Relaxed crystal structures

Na3Mn4Te6 (C2/m), relaxed in r2SCAN:
{"group": "C2/m", "cell": {"a": 7.677, "b": 13.337, "c": 7.706, "beta": 90.87}, "sites": [["Na", "2a", 0, 0, 0], ["Na", "4g", 0, 0.3447, 0], ["Mn", "8j", 0.174, 0.1618, 0.3835], ["Te", "4i", 0.3304, 0, 0.2563], ["Te", "8j", 0.1624, 0.1705, 0.7354]]}

DyMnGe (Pnma), relaxed in r2SCAN:
{"group": "Pnma", "cell": {"a": 7.032, "b": 4.143, "c": 8.13}, "sites": [["Dy", "4c", 0.0222, 0.25, 0.1817], ["Mn", "4c", 0.1428, 0.25, 0.5614], ["Ge", "4c", 0.2737, 0.25, 0.8818]]}

TmMn2 (P63/mmc), relaxed in r2SCAN:
{"group": "P6_3/mmc", "cell": {"a": 5.459, "c": 8.935}, "sites": [["Tm", "4f", "1/3", "2/3", 0.0622], ["Mn", "2a", 0, 0, 0], ["Mn", "6h", 0.832, 0.664, 0.25]]}

Tm4Mn4Sn7 (I4/mmm), relaxed in r2SCAN:
{"group": "I4/mmm", "cell": {"a": 14.951, "c": 5.943}, "sites": [["Tm", "8h", 0.3612, 0.3612, 0], ["Tm", "8i", 0.1928, 0, 0], ["Mn", "16k", 0.1503, 0.6503, 0.25], ["Sn", "4e", 0, 0, 0.2506], ["Sn", "8h", 0.2013, 0.2013, 0], ["Sn", "8i", 0.4037, 0, 0], ["Sn", "8j", 0.2168, 0.5, 0]]}

Mn3Al5 (I4/mmm), relaxed in r2SCAN:
{"group": "I4/mmm", "cell": {"a": 5.471, "c": 7.589}, "sites": [["Al", "2a", 0, 0, 0], ["Mn", "2b", 0, 0, 0.5], ["Mn", "4c", 0, 0.5, 0], ["Al", "8f", 0.25, 0.25, 0.25]]}

LuMn4Al8 (I4/mmm), relaxed in r2SCAN:
{"group": "I4/mmm", "cell": {"a": 8.835, "c": 5.066}, "sites": [["Lu", "2a", 0, 0, 0], ["Mn", "8f", 0.25, 0.25, 0.25], ["Al", "8i", 0.3405, 0, 0], ["Al", "8j", 0.2804, 0.5, 0]]}
